Relaxed point defects in CaIn2As2 (R-3m)

Each is one defect in a periodic cell, named by the atoms that it adds and removes. Nearby atoms may have rearranged, and its site needn't be the most stable one. Unless it was free, the lattice is the bulk crystal's, which may come from another functional.

One interstitial As atom (As21Ca10In20, charge +3), relaxed in r2SCAN:
51
Lattice="4.1809 4.8277 8.8782 10.4522 -3.6207 0 6.2713 6.0346 -8.8782" pbc="T T T"
As 10.424 3.61 -7.07
As 14.612 3.583 -7.049
In 8.32 4.772 -5.861
In 14.619 1.156 -5.832
In 12.506 4.771 -5.837
In 6.267 1.27 -3.05
In 8.328 4.773 -3.09
In 12.528 4.769 -3.067
In 14.594 1.167 -3.048
In 10.482 1.253 -3.045
In 16.527 4.674 -2.995
In 10.629 8.335 -2.975
As 10.421 5.978 -1.875
As 14.59 6.055 -1.874
As 10.496 -1.176 -1.817
As 4.182 2.414 -1.791
As 8.373 2.409 -1.82
As 12.552 2.421 -1.793
As 6.256 5.973 -1.832
As 18.789 6.052 -1.845
Ca 0.066 0.03 -0.006
Ca 4.189 0.013 0.021
Ca 8.387 0.016 0.01
Ca 12.582 0.024 -0.005
Ca 6.304 3.589 0.008
Ca 10.45 3.613 0.012
Ca 14.626 3.631 0.017
Ca 8.345 7.149 0.009
Ca 12.509 7.231 0.01
Ca 16.629 7.275 0.009
As 2.099 1.17 1.823
As 10.46 1.195 1.839
As 14.668 1.215 1.828
As 8.373 4.817 1.823
As 16.735 4.842 1.767
As 10.417 8.452 1.756
As 6.296 1.177 1.886
As 12.55 4.863 1.873
In 10.423 -1.258 2.929
In 4.209 2.403 2.927
In 8.388 2.437 3.047
In 12.562 2.453 2.962
In 14.674 6.042 3.05
In 6.306 6.072 3.02
In 10.424 6.07 3.045
As 12.546 -0.038 4.611
In 8.404 2.44 5.807
In 12.556 2.714 5.849
In 6.309 6.084 5.794
As 6.307 3.657 7.007
As 10.444 3.669 7.077

One interstitial As atom (As21Ca10In20, charge -1), relaxed in r2SCAN:
51
Lattice="4.1809 4.8277 8.8782 10.4522 -3.6207 0 6.2713 6.0346 -8.8782" pbc="T T T"
As 10.469 3.621 -7.024
As 14.658 3.592 -7.046
In 14.499 1.115 -5.939
In 12.577 4.714 -5.759
In 8.44 4.869 -5.674
In 14.195 1.064 -3.21
As 16.306 2.613 -3.192
In 16.676 5.207 -3.196
In 10.368 1.161 -3.055
In 6.261 1.252 -3.046
In 12.616 4.816 -2.986
In 10.457 8.454 -3.034
In 8.446 4.83 -2.886
As 10.45 -1.226 -1.788
As 4.157 2.432 -1.806
As 8.347 2.359 -1.806
As 12.398 2.401 -1.768
As 18.819 6.036 -1.805
As 10.582 6.086 -1.797
As 14.632 6.131 -1.764
As 6.788 5.73 -1.003
Ca 14.821 3.461 -0.377
Ca 0.033 0.018 0.033
Ca 4.163 -0.026 0.021
Ca 8.359 -0.018 0.007
Ca 12.538 0.017 0.032
Ca 10.379 3.698 -0.015
Ca 16.735 7.262 0.013
Ca 12.583 7.261 0.074
Ca 6.225 3.338 0.206
Ca 8.604 7.406 0.171
As 10.439 1.311 1.723
As 16.608 4.784 1.668
As 14.615 1.21 1.84
As 12.573 4.791 1.782
As 2.101 1.2 1.86
As 8.361 4.836 1.887
As 6.275 1.093 1.965
As 10.548 8.493 1.976
In 10.46 -1.08 2.945
In 12.527 2.417 3.044
In 14.633 5.994 3.025
In 6.241 6.077 3.021
In 4.164 2.432 3.068
In 8.387 2.417 3.073
In 10.511 5.982 3.054
In 6.262 6.047 5.832
In 12.545 2.419 5.854
In 8.341 2.469 5.855
As 6.251 3.655 7.064
As 10.444 3.651 7.063

One interstitial As atom (As21Ca10In20, charge -3), loosely relaxed in r2SCAN:
51
Lattice="4.1809 4.8277 8.8782 10.4522 -3.6207 0 6.2713 6.0346 -8.8782" pbc="T T T"
As 10.459 3.624 -7.107
As 14.603 3.545 -6.909
In 14.574 1.103 -5.737
In 8.389 4.734 -5.739
In 12.484 4.725 -5.696
In 10.423 2.399 -3.352
In 10.48 8.479 -2.958
In 6.339 1.184 -2.92
In 14.561 1.182 -2.947
In 8.425 4.708 -2.947
In 12.593 4.771 -2.901
In 16.769 4.801 -2.946
As 4.179 2.396 -1.755
As 6.261 5.989 -1.802
As 10.487 6.039 -1.776
As 18.838 6.052 -1.793
As 14.695 6.038 -1.727
As 12.648 2.408 -1.572
As 8.19 2.414 -1.482
As 10.452 -1.49 -1.194
Ca 8.408 7.154 -0.061
Ca 4.161 -0.002 0.01
Ca 10.409 3.521 0
Ca 12.549 7.213 0.04
Ca 16.794 7.216 0.045
Ca 8.34 -0.049 0.116
Ca 12.547 -0.016 0.123
Ca 14.691 3.588 0.074
Ca 6.187 3.635 0.166
Ca 10.456 10.626 0.252
As 12.432 4.722 1.704
As 16.859 4.699 1.702
As 2.095 1.145 1.936
As 6.234 1.127 1.949
As 10.409 1.144 1.908
As 8.372 4.77 1.888
As 14.615 1.185 1.952
As 10.444 8.308 1.983
In 14.64 5.888 2.802
In 10.432 -1.258 3.134
In 4.166 2.369 3.145
In 8.335 2.369 3.117
In 12.481 2.393 3.142
In 10.486 5.895 3.154
In 6.294 6.005 3.173
As 14.629 4.661 5.101
In 8.369 2.406 5.921
In 12.712 2.623 5.925
In 6.12 6.232 5.966
As 6.284 3.626 7.119
As 10.467 3.592 7.14

One interstitial As atom (As21Ca10In20, charge +2, atomic moments summing to 0.5 μB), relaxed in r2SCAN:
51
Lattice="4.1809 4.8277 8.8782 10.4522 -3.6207 0 6.2713 6.0346 -8.8782" pbc="T T T"
As 10.422 3.616 -7.053
As 14.586 3.571 -7.117
In 8.326 4.818 -5.86
In 14.614 1.185 -5.835
In 12.52 4.765 -5.843
In 6.263 1.256 -3.051
In 16.465 4.686 -3.052
In 8.319 4.816 -3.082
In 12.539 4.786 -3.064
In 10.471 1.242 -3.05
In 14.607 1.177 -3.042
In 10.678 8.311 -2.926
As 18.788 6.067 -1.858
As 10.489 -1.166 -1.801
As 4.175 2.415 -1.797
As 8.368 2.428 -1.835
As 12.55 2.426 -1.813
As 6.251 6.005 -1.813
As 10.429 5.966 -1.844
As 14.564 6.077 -1.827
Ca 0.045 0.032 -0.017
Ca 4.193 0.011 0.03
Ca 8.397 0.021 -0.021
Ca 12.562 0.035 -0.012
Ca 6.304 3.615 -0.015
Ca 10.456 3.605 0.02
Ca 14.617 3.651 0.005
Ca 8.343 7.193 0.011
Ca 16.621 7.279 -0.01
Ca 12.51 7.229 0.05
As 2.08 1.207 1.822
As 10.463 1.203 1.836
As 14.662 1.247 1.804
As 8.372 4.832 1.822
As 12.543 4.835 1.841
As 16.727 4.853 1.78
As 10.423 8.465 1.78
As 6.332 1.175 1.869
In 4.262 2.429 2.837
In 10.34 -1.231 2.957
In 14.637 6.027 3.042
In 6.297 6.076 3.016
In 10.451 6.061 3.037
In 12.549 2.419 3.053
In 8.41 2.45 3.052
As 12.692 -0.388 4.61
In 8.424 2.444 5.823
In 6.282 6.093 5.801
In 12.55 2.638 5.853
As 6.324 3.666 7.025
As 10.441 3.684 7.098

One interstitial As atom (As21Ca10In20, charge -2, atomic moments summing to 0.5 μB), relaxed in r2SCAN:
51
Lattice="4.1809 4.8277 8.8782 10.4522 -3.6207 0 6.2713 6.0346 -8.8782" pbc="T T T"
As 10.467 3.667 -7.152
As 14.618 3.56 -6.937
In 14.594 1.131 -5.755
In 8.415 4.734 -5.753
In 12.497 4.757 -5.747
In 10.427 2.188 -3.257
In 14.561 1.187 -2.968
In 16.749 4.807 -2.966
In 10.471 8.447 -2.967
In 6.338 1.181 -2.936
In 8.358 4.774 -2.949
In 12.572 4.779 -2.941
As 4.189 2.412 -1.757
As 6.234 6.011 -1.794
As 10.466 6.013 -1.773
As 14.669 6.034 -1.758
As 18.829 6.013 -1.774
As 8.256 2.439 -1.56
As 12.621 2.42 -1.608
As 10.451 -1.471 -1.243
Ca 4.162 0.023 0.003
Ca 8.392 7.171 -0.013
Ca 12.545 7.205 0.042
Ca 16.776 7.211 0.043
Ca 8.326 -0.044 0.125
Ca 12.553 -0.022 0.135
Ca 10.437 3.555 0.056
Ca 14.673 3.617 0.087
Ca 6.213 3.651 0.132
Ca 10.47 10.644 0.22
As 16.817 4.732 1.767
As 12.49 4.753 1.788
As 2.094 1.148 1.935
As 6.248 1.162 1.923
As 10.409 1.156 1.884
As 14.623 1.189 1.939
As 8.376 4.784 1.876
As 10.458 8.334 1.974
In 14.658 6.009 2.904
In 10.439 -1.24 3.118
In 4.17 2.379 3.131
In 8.347 2.385 3.109
In 12.486 2.373 3.14
In 10.479 5.921 3.145
In 6.295 5.999 3.167
As 14.607 4.468 5.254
In 8.373 2.409 5.908
In 12.625 2.501 5.935
In 6.195 6.132 5.965
As 6.278 3.598 7.117
As 10.463 3.6 7.143

Ca in place of one In atom (As20Ca11In19, charge +1), relaxed in r2SCAN:
50
Lattice="4.1809 4.8277 8.8782 10.4522 -3.6207 0 6.2713 6.0346 -8.8782" pbc="T T T"
As 10.437 3.583 -7.071
As 14.628 3.605 -7.057
In 14.62 1.177 -5.88
In 8.358 4.798 -5.843
In 12.521 4.792 -5.841
In 6.343 1.125 -3.095
In 10.464 1.263 -3.085
In 14.634 1.253 -3.093
In 8.361 4.796 -3.053
In 12.546 4.814 -3.056
In 16.723 4.787 -3.054
In 10.373 8.371 -3.093
As 10.364 -1.182 -1.861
As 4.262 2.415 -1.889
As 8.354 2.386 -1.832
As 12.55 2.397 -1.836
As 6.27 6.002 -1.837
As 10.449 6.001 -1.834
As 14.634 6.011 -1.843
As 18.805 5.992 -1.822
Ca 8.329 0.001 0.044
Ca 6.303 3.634 0.036
Ca 10.459 3.584 0.002
Ca 14.654 3.591 -0.01
Ca 8.36 7.199 -0.004
Ca 12.538 7.152 0.025
Ca 16.716 7.201 0.009
Ca 4.252 -0.065 0.062
Ca 12.54 0.048 0.073
Ca 10.379 10.777 0.062
As 2.075 1.158 1.771
As 6.269 1.186 1.834
As 10.446 1.161 1.83
As 14.627 1.177 1.816
As 8.407 4.779 1.786
As 12.568 4.779 1.824
As 16.732 4.817 1.793
As 10.463 8.401 1.827
In 10.455 -1.248 3.034
In 4.14 2.389 2.994
In 8.374 2.4 3.02
In 12.543 2.364 3.017
In 10.468 5.976 2.999
In 14.658 5.993 3.005
Ca 6.308 6.009 3.299
In 12.495 2.332 5.806
In 8.434 2.365 5.803
In 6.259 6.008 6.553
As 6.26 3.5 6.992
As 10.465 3.594 7.06

Ca in place of one As atom (As19Ca11In20, charge +1), relaxed in r2SCAN:
50
Lattice="4.1809 4.8277 8.8782 10.4522 -3.6207 0 6.2713 6.0346 -8.8782" pbc="T T T"
As 10.549 3.621 -7.147
As 14.673 3.726 -7.096
In 14.635 1.308 -6.029
In 8.483 4.883 -5.997
In 12.576 4.781 -5.798
In 13.261 0.776 -3.603
In 9.427 4.251 -3.422
Ca 6.145 4.498 -3.342
In 6.232 1.186 -2.999
In 10.361 1.47 -2.953
In 12.688 4.831 -2.993
In 10.469 8.497 -3.016
In 16.773 4.325 -2.766
As 14.753 6.044 -1.875
As 10.38 -1.033 -1.807
As 4.229 2.654 -1.824
As 18.817 6.029 -1.842
As 10.533 6.065 -1.799
As 12.552 2.521 -1.623
As 8.009 2.743 -1.629
Ca 12.663 7.235 -0.059
Ca 8.44 7.271 -0.069
Ca 16.789 7.274 -0.068
Ca 10.437 -3.545 -0.033
Ca 4.185 0.097 -0.009
Ca 8.329 0.128 0.028
Ca 14.615 3.697 0.021
Ca 12.53 0.094 0.088
Ca 10.429 3.68 0.121
Ca 6.155 3.591 0.393
As 16.776 4.818 1.651
As 2.073 1.276 1.828
As 10.514 8.484 1.841
As 6.254 1.193 1.948
As 10.433 1.222 1.925
As 14.611 1.309 1.945
As 8.356 4.918 1.873
As 12.613 4.908 1.942
In 4.145 2.445 3.095
In 8.359 2.467 3.085
In 12.489 2.485 3.113
In 10.478 6.09 3.075
In 14.805 6.076 3.056
In 6.279 6.155 3.092
In 10.444 -1.195 3.269
In 12.536 2.431 5.881
In 8.383 2.46 5.854
In 6.241 6.164 5.899
As 6.278 3.716 7.066
As 10.45 3.685 7.088

Ca in place of one As atom (As19Ca11In20, charge +3), loosely relaxed in r2SCAN:
50
Lattice="4.1809 4.8277 8.8782 10.4522 -3.6207 0 6.2713 6.0346 -8.8782" pbc="T T T"
As 14.512 3.541 -7.049
As 10.403 3.563 -7.044
In 8.293 4.622 -5.856
In 12.456 4.754 -5.785
In 14.586 1.185 -5.723
Ca 8.365 7.252 -3.989
In 6.23 1.147 -2.993
In 10.505 1.117 -3.006
In 12.355 4.75 -3.018
In 16.23 4.757 -3.018
In 10.721 8.655 -2.966
In 14.922 1.386 -2.922
In 8.106 4.479 -2.949
As 18.677 5.881 -1.956
As 10.242 6.068 -1.911
As 10.43 -1.281 -1.769
As 12.597 2.374 -1.78
As 4.224 2.505 -1.795
As 14.404 6.066 -1.786
As 8.369 2.262 -1.693
Ca 8.342 -0.115 0.045
Ca 12.527 -0.015 0.037
Ca 10.438 3.612 0.022
Ca 16.655 7.172 -0.026
Ca 20.835 7.201 0.047
Ca 4.233 0.016 0.093
Ca 6.274 3.468 0.109
Ca 14.478 3.681 0.139
Ca 12.432 7.232 0.073
Ca 8.351 7.264 0.097
As 14.647 1.236 1.807
As 8.314 4.818 1.812
As 10.359 8.411 1.843
As 6.295 1.138 1.896
As 10.422 1.194 1.897
As 12.471 4.817 1.904
As 16.696 4.811 1.866
As 2.076 1.186 2.009
In 10.229 -1.209 2.97
In 4.33 2.512 3.025
In 8.342 2.43 3.067
In 12.532 2.385 3.08
In 6.26 6.033 3.081
In 10.374 6.005 3.096
In 14.593 5.995 3.088
In 8.358 2.453 5.847
In 12.5 2.377 5.857
In 6.306 6.119 5.864
As 10.428 3.574 7.088
As 6.362 3.725 7.202

Ca in place of one As atom (As19Ca11In20, charge +5), relaxed in r2SCAN:
50
Lattice="4.1809 4.8277 8.8782 10.4522 -3.6207 0 6.2713 6.0346 -8.8782" pbc="T T T"
As 10.612 3.535 -7.031
As 14.71 3.584 -6.872
In 14.344 1.06 -5.95
In 8.646 4.724 -5.938
In 12.599 4.835 -5.744
Ca 6.247 6.005 -4.684
In 14.108 0.923 -3.118
In 8.875 4.578 -3.108
In 16.747 5.271 -3.062
In 10.402 1.123 -2.99
In 6.248 1.174 -2.99
In 12.593 4.833 -2.991
In 10.508 8.506 -3.026
As 8.326 2.423 -1.771
As 12.474 2.422 -1.761
As 10.491 6.105 -1.764
As 10.453 -1.215 -1.726
As 4.194 2.432 -1.739
As 14.639 6.039 -1.749
As 18.856 6.008 -1.746
Ca 16.79 7.231 0.002
Ca 0.036 0.025 0.051
Ca 4.213 -0.014 0.056
Ca 8.352 -0.02 0.067
Ca 12.54 0.012 0.081
Ca 10.392 3.704 0.052
Ca 14.413 3.655 0.109
Ca 12.582 7.253 0.09
Ca 6.262 3.476 0.19
Ca 8.531 7.312 0.166
As 14.636 1.214 1.83
As 16.595 4.697 1.764
As 8.306 4.867 1.835
As 6.283 1.168 1.914
As 10.441 1.353 1.855
As 12.478 4.848 1.911
As 2.078 1.189 1.99
As 10.472 8.498 2.066
In 10.485 -0.926 2.959
In 4.214 2.445 3.092
In 12.589 2.437 3.118
In 8.314 2.476 3.117
In 6.23 5.97 3.135
In 10.387 5.988 3.136
In 14.584 5.973 3.099
In 8.363 2.49 5.892
In 12.561 2.453 5.895
In 6.24 5.988 5.917
As 10.466 3.618 7.124
As 6.278 3.623 7.175

Ca in place of one As atom (As19Ca11In20, charge -1), relaxed in r2SCAN:
50
Lattice="4.1809 4.8277 8.8782 10.4522 -3.6207 0 6.2713 6.0346 -8.8782" pbc="T T T"
As 10.601 3.556 -7.131
As 14.705 3.574 -6.936
In 12.626 4.794 -5.784
In 14.221 0.972 -5.668
In 8.791 4.632 -5.584
Ca 6.251 5.981 -4.856
In 6.241 1.232 -3.013
In 10.436 1.213 -3.049
In 12.573 4.837 -2.985
In 10.464 8.447 -3.029
In 14.82 1.321 -2.701
In 16.732 4.499 -2.615
In 8.118 4.991 -2.648
As 10.47 -1.187 -1.829
As 8.361 2.325 -1.789
As 12.436 2.411 -1.772
As 10.52 6.069 -1.772
As 14.623 6.124 -1.782
As 18.892 6.1 -1.788
As 4.129 2.342 -1.733
Ca 14.483 3.65 -0.106
Ca 16.81 7.232 -0.051
Ca 0.033 0.023 0.047
Ca 12.521 -0.041 0.036
Ca 6.268 3.495 -0.025
Ca 10.407 3.67 -0.047
Ca 8.503 7.348 0.004
Ca 12.539 7.294 0.046
Ca 4.15 -0.02 0.055
Ca 8.378 -0.044 0.053
As 16.605 4.704 1.641
As 8.318 4.867 1.749
As 14.638 1.198 1.771
As 10.453 1.319 1.804
As 12.501 4.845 1.838
As 6.281 1.19 1.87
As 2.052 1.15 1.961
As 10.479 8.534 1.952
In 4.153 2.401 3.05
In 6.236 6.001 3.039
In 14.628 5.99 3.015
In 12.578 2.448 3.053
In 8.339 2.485 3.062
In 10.402 6.084 3.057
In 10.46 -0.818 3.3
In 8.373 2.446 5.865
In 12.568 2.42 5.854
In 6.272 6.042 5.85
As 6.271 3.64 7.042
As 10.472 3.638 7.054

Ca in place of one As atom (As19Ca11In20, charge -3), relaxed in r2SCAN:
50
Lattice="4.1809 4.8277 8.8782 10.4522 -3.6207 0 6.2713 6.0346 -8.8782" pbc="T T T"
As 10.636 3.536 -7.18
As 14.721 3.586 -6.997
In 12.645 4.771 -5.811
In 14.185 0.954 -5.538
In 8.851 4.607 -5.517
Ca 6.287 6.038 -5.167
In 6.237 1.244 -2.993
In 10.429 1.251 -3.04
In 12.555 4.838 -2.995
In 10.445 8.436 -3.025
In 15.155 1.511 -2.551
In 16.733 4.186 -2.514
In 7.839 5.16 -2.519
As 10.464 -1.191 -1.863
As 8.337 2.355 -1.802
As 12.487 2.412 -1.811
As 14.648 6.044 -1.786
As 10.476 6.076 -1.788
As 18.87 6.053 -1.797
As 4.152 2.382 -1.736
Ca 10.408 3.716 -0.126
Ca 16.817 7.176 -0.055
Ca 0.028 -0.002 0.004
Ca 4.158 -0.01 0.038
Ca 8.376 -0.024 0.029
Ca 12.524 -0.022 0.004
Ca 6.262 3.563 0.034
Ca 14.478 3.607 -0.036
Ca 12.544 7.278 0.025
Ca 8.451 7.31 0.075
As 10.445 1.403 1.67
As 16.579 4.702 1.659
As 14.591 1.169 1.838
As 8.334 4.844 1.821
As 2.06 1.166 1.883
As 6.284 1.188 1.876
As 12.488 4.86 1.859
As 10.487 8.507 1.923
In 12.523 2.449 3.048
In 6.22 6.005 3.03
In 14.632 6.009 3.014
In 4.126 2.362 3.06
In 8.366 2.462 3.067
In 10.406 6.096 3.085
In 10.445 -0.69 3.339
In 6.312 6.062 5.843
In 8.391 2.362 5.873
In 12.544 2.382 5.857
As 6.29 3.63 7.01
As 10.461 3.62 7.059

Ca in place of one As atom (As19Ca11In20, charge +2, atomic moments summing to 0.5 μB), relaxed in r2SCAN:
50
Lattice="4.1809 4.8277 8.8782 10.4522 -3.6207 0 6.2713 6.0346 -8.8782" pbc="T T T"
Ca 16.669 2.383 -8.824
As 10.404 3.565 -7.057
As 14.527 3.555 -7.056
In 8.315 4.595 -5.776
In 12.461 4.742 -5.782
In 14.62 1.205 -5.72
Ca 8.323 7.225 -3.968
In 6.238 1.139 -3.002
In 10.52 1.122 -3.02
In 12.352 4.767 -3.006
In 10.695 8.641 -2.959
In 15.027 1.42 -2.916
In 7.853 4.505 -2.851
In 16.156 4.625 -2.935
As 18.678 5.886 -1.943
As 10.222 6.062 -1.929
As 10.44 -1.276 -1.78
As 12.627 2.367 -1.8
As 4.228 2.5 -1.802
As 14.389 6.112 -1.771
As 8.394 2.224 -1.734
Ca 8.355 -0.104 0.044
Ca 12.538 -0.017 0.037
Ca 10.438 3.608 -0.015
Ca 16.658 7.185 -0.032
Ca 4.223 0.011 0.097
Ca 6.291 3.445 0.094
Ca 14.496 3.702 0.106
Ca 12.417 7.239 0.068
Ca 8.358 7.273 0.081
As 14.659 1.24 1.795
As 8.319 4.814 1.793
As 10.374 8.419 1.835
As 6.294 1.135 1.902
As 10.434 1.208 1.866
As 12.478 4.816 1.888
As 16.718 4.82 1.868
As 2.07 1.181 2.009
In 10.229 -1.17 3.028
In 4.306 2.503 3.028
In 8.355 2.429 3.064
In 12.538 2.389 3.075
In 6.27 6.035 3.07
In 10.376 6.012 3.081
In 14.604 5.999 3.073
In 8.357 2.455 5.849
In 12.511 2.358 5.859
In 6.311 6.121 5.857
As 10.435 3.576 7.083
As 6.355 3.732 7.176

Ca in place of one As atom (As19Ca11In20, charge -2, atomic moments summing to 0.4 μB), relaxed in r2SCAN:
50
Lattice="4.1809 4.8277 8.8782 10.4522 -3.6207 0 6.2713 6.0346 -8.8782" pbc="T T T"
As 10.619 3.545 -7.158
As 14.71 3.58 -6.97
In 12.636 4.787 -5.798
In 14.193 0.971 -5.603
In 8.832 4.614 -5.549
Ca 6.277 6.011 -5.072
In 6.242 1.24 -2.997
In 10.431 1.238 -3.037
In 12.559 4.836 -2.987
In 10.455 8.439 -3.024
In 15.012 1.431 -2.645
In 16.729 4.3 -2.574
In 7.957 5.089 -2.604
As 10.465 -1.187 -1.843
As 8.346 2.354 -1.789
As 12.473 2.41 -1.792
As 10.487 6.068 -1.78
As 14.64 6.071 -1.783
As 18.873 6.063 -1.792
As 4.146 2.375 -1.735
Ca 14.49 3.619 -0.063
Ca 10.412 3.693 -0.082
Ca 16.812 7.2 -0.056
Ca 0.029 0.008 0.016
Ca 4.155 -0.011 0.045
Ca 8.375 -0.03 0.04
Ca 12.524 -0.032 0.022
Ca 6.264 3.551 0.01
Ca 8.465 7.318 0.046
Ca 12.54 7.281 0.031
As 10.45 1.361 1.737
As 16.589 4.706 1.657
As 14.609 1.181 1.816
As 8.332 4.854 1.798
As 2.057 1.157 1.919
As 6.283 1.193 1.872
As 12.497 4.853 1.853
As 10.48 8.518 1.928
In 6.228 6.003 3.036
In 14.629 6.002 3.022
In 4.138 2.378 3.059
In 8.353 2.474 3.069
In 12.548 2.451 3.057
In 10.408 6.094 3.076
In 10.447 -0.743 3.328
In 8.384 2.395 5.874
In 12.555 2.394 5.863
In 6.295 6.059 5.85
As 6.283 3.636 7.025
As 10.466 3.63 7.06

In in place of one As atom (As19Ca10In21, charge +2, atomic moments summing to 1 μB), relaxed in r2SCAN:
50
Lattice="4.1809 4.8277 8.8782 10.4522 -3.6207 0 6.2713 6.0346 -8.8782" pbc="T T T"
As 10.475 3.612 -7.038
As 14.63 3.612 -7.005
In 14.609 1.189 -5.882
In 8.393 4.827 -5.845
In 12.54 4.814 -5.808
In 14.348 1.049 -3.09
In 10.432 1.161 -3.052
In 8.626 4.677 -3.05
In 10.464 8.455 -3.053
In 6.264 1.207 -3.05
In 12.573 4.82 -3.031
In 16.728 5.123 -3.045
In 6.262 6.017 -2.306
As 10.476 -1.208 -1.804
As 4.155 2.371 -1.81
As 8.372 2.357 -1.79
As 12.484 2.416 -1.793
As 10.508 6.054 -1.791
As 14.615 6.103 -1.827
As 18.855 6.08 -1.816
Ca 10.477 -3.591 0.031
Ca 4.179 -0.03 0.012
Ca 8.374 -0.04 0.02
Ca 12.54 -0.004 0.033
Ca 6.271 3.481 0.044
Ca 10.434 3.625 0.035
Ca 14.531 3.68 0.026
Ca 8.461 7.309 0.043
Ca 12.562 7.274 0.039
Ca 16.733 7.253 0.003
As 6.274 1.177 1.847
As 14.659 1.218 1.775
As 8.327 4.843 1.776
As 12.522 4.837 1.843
As 16.704 4.802 1.787
As 2.107 1.201 1.868
As 10.446 1.198 1.897
As 10.47 8.462 1.872
In 10.459 -1.244 3.031
In 4.202 2.432 3.038
In 8.342 2.43 3.04
In 12.57 2.412 3.032
In 6.259 6.03 3.04
In 10.414 6.028 3.041
In 14.63 6.022 3.037
In 8.343 2.493 5.829
In 12.576 2.465 5.826
In 6.243 5.997 5.831
As 10.462 3.625 7.038
As 6.251 3.626 7.078

In in place of one As atom (As19Ca10In21, charge +4), relaxed in r2SCAN:
50
Lattice="4.1809 4.8277 8.8782 10.4522 -3.6207 0 6.2713 6.0346 -8.8782" pbc="T T T"
As 10.472 3.604 -6.985
As 14.605 3.615 -7.016
In 14.632 1.209 -5.926
In 8.381 4.833 -5.902
In 12.531 4.834 -5.785
In 6.304 6.023 -3.443
In 16.728 5.349 -3.169
In 14.196 0.944 -3.13
In 8.821 4.573 -3.102
In 10.413 1.141 -2.998
In 6.267 1.186 -3.034
In 12.569 4.817 -3.024
In 10.488 8.472 -3.047
As 4.192 2.405 -1.783
As 12.528 2.424 -1.774
As 14.626 6.046 -1.816
As 18.83 6.012 -1.808
As 10.473 6.077 -1.769
As 10.472 -1.211 -1.746
As 8.336 2.405 -1.745
Ca 0.022 0.022 0.021
Ca 4.198 -0.037 0.034
Ca 8.362 -0.031 0.043
Ca 16.729 7.246 0.032
Ca 12.549 0.01 0.081
Ca 6.264 3.494 0.125
Ca 10.431 3.632 0.082
Ca 14.517 3.679 0.126
Ca 8.451 7.296 0.116
Ca 12.581 7.257 0.06
As 14.667 1.229 1.817
As 8.324 4.846 1.812
As 2.117 1.206 1.868
As 6.27 1.176 1.87
As 10.446 1.218 1.95
As 12.519 4.834 1.878
As 16.703 4.805 1.881
As 10.47 8.439 1.88
In 10.446 -1.246 2.934
In 4.211 2.44 3.059
In 8.319 2.439 3.078
In 12.586 2.414 3.087
In 6.267 6.009 3.107
In 10.411 6.007 3.077
In 14.599 6.023 3.099
In 8.339 2.506 5.853
In 12.573 2.473 5.87
In 6.239 5.985 5.884
As 6.255 3.617 7.133
As 10.456 3.617 7.074

In in place of one As atom (As19Ca10In21, charge -2), relaxed in r2SCAN:
50
Lattice="4.1809 4.8277 8.8782 10.4522 -3.6207 0 6.2713 6.0346 -8.8782" pbc="T T T"
As 10.506 3.591 -7.129
As 14.659 3.609 -7.058
In 12.561 4.794 -5.855
In 14.56 1.174 -5.797
In 8.44 4.793 -5.8
In 10.428 1.208 -3.069
In 12.591 4.826 -3.057
In 6.247 1.235 -3.045
In 14.643 1.207 -3.005
In 8.363 4.839 -3.011
In 16.748 4.824 -3.016
In 10.448 8.425 -3.048
As 12.477 2.414 -1.851
As 10.472 -1.198 -1.847
As 4.119 2.352 -1.827
As 8.355 2.363 -1.839
As 10.523 6.027 -1.839
As 14.636 6.095 -1.839
As 18.867 6.101 -1.84
In 6.276 6.041 -1.734
Ca 10.43 3.639 -0.062
Ca 16.754 7.228 -0.053
Ca 0.013 0.006 0.01
Ca 4.164 -0.011 -0.012
Ca 8.373 -0.01 -0.012
Ca 12.54 0 -0.025
Ca 6.252 3.563 -0.004
Ca 14.562 3.644 -0.031
Ca 8.422 7.272 0.003
Ca 12.546 7.257 -0.013
As 10.454 1.25 1.741
As 16.694 4.81 1.731
As 2.085 1.194 1.825
As 6.274 1.188 1.833
As 14.603 1.187 1.815
As 8.366 4.818 1.818
As 12.523 4.837 1.822
As 10.469 8.47 1.842
In 4.155 2.404 3.036
In 8.38 2.418 3.033
In 12.521 2.414 3.025
In 6.253 6.044 2.976
In 14.655 6.028 3.009
In 10.436 6.052 3.04
In 10.453 -1.138 3.069
In 8.358 2.425 5.829
In 12.563 2.439 5.823
In 6.255 6.016 5.786
As 6.256 3.626 7.019
As 10.454 3.637 7.035

In in place of one As atom (As19Ca10In21, charge +3, atomic moments summing to 0.5 μB), relaxed in r2SCAN:
50
Lattice="4.1809 4.8277 8.8782 10.4522 -3.6207 0 6.2713 6.0346 -8.8782" pbc="T T T"
As 10.484 3.612 -7.039
As 14.625 3.623 -7.031
In 14.658 1.221 -5.932
In 8.417 4.833 -5.851
In 12.542 4.812 -5.804
In 14.217 1.034 -3.167
In 8.641 4.657 -3.062
In 16.65 5.184 -3.129
In 10.459 8.465 -3.061
In 10.397 1.125 -3.047
In 6.279 1.207 -3.044
In 12.543 4.822 -3.029
In 6.259 6.017 -2.417
As 10.469 -1.231 -1.789
As 4.196 2.443 -1.819
As 8.381 2.367 -1.779
As 12.486 2.411 -1.788
As 18.805 5.997 -1.817
As 10.485 6.072 -1.787
As 14.595 6.096 -1.82
Ca 0.023 0.015 0.023
Ca 4.195 -0.023 0.009
Ca 8.373 -0.036 0.018
Ca 12.552 -0.004 0.048
Ca 10.437 3.632 0.05
Ca 16.729 7.249 0.002
Ca 12.569 7.273 0.047
Ca 6.303 3.491 0.094
Ca 14.545 3.681 0.057
Ca 8.48 7.292 0.111
As 14.67 1.224 1.784
As 8.342 4.841 1.809
As 16.719 4.81 1.83
As 2.119 1.196 1.856
As 6.28 1.172 1.854
As 10.453 1.206 1.898
As 12.533 4.831 1.852
As 10.495 8.457 1.884
In 10.468 -1.25 2.969
In 4.212 2.433 3.036
In 12.581 2.407 3.046
In 14.627 6.034 3.049
In 8.346 2.422 3.053
In 6.269 6.026 3.059
In 10.437 6.022 3.059
In 12.554 2.429 5.837
In 8.332 2.5 5.835
In 6.242 6.007 5.842
As 10.458 3.623 7.041
As 6.252 3.639 7.087
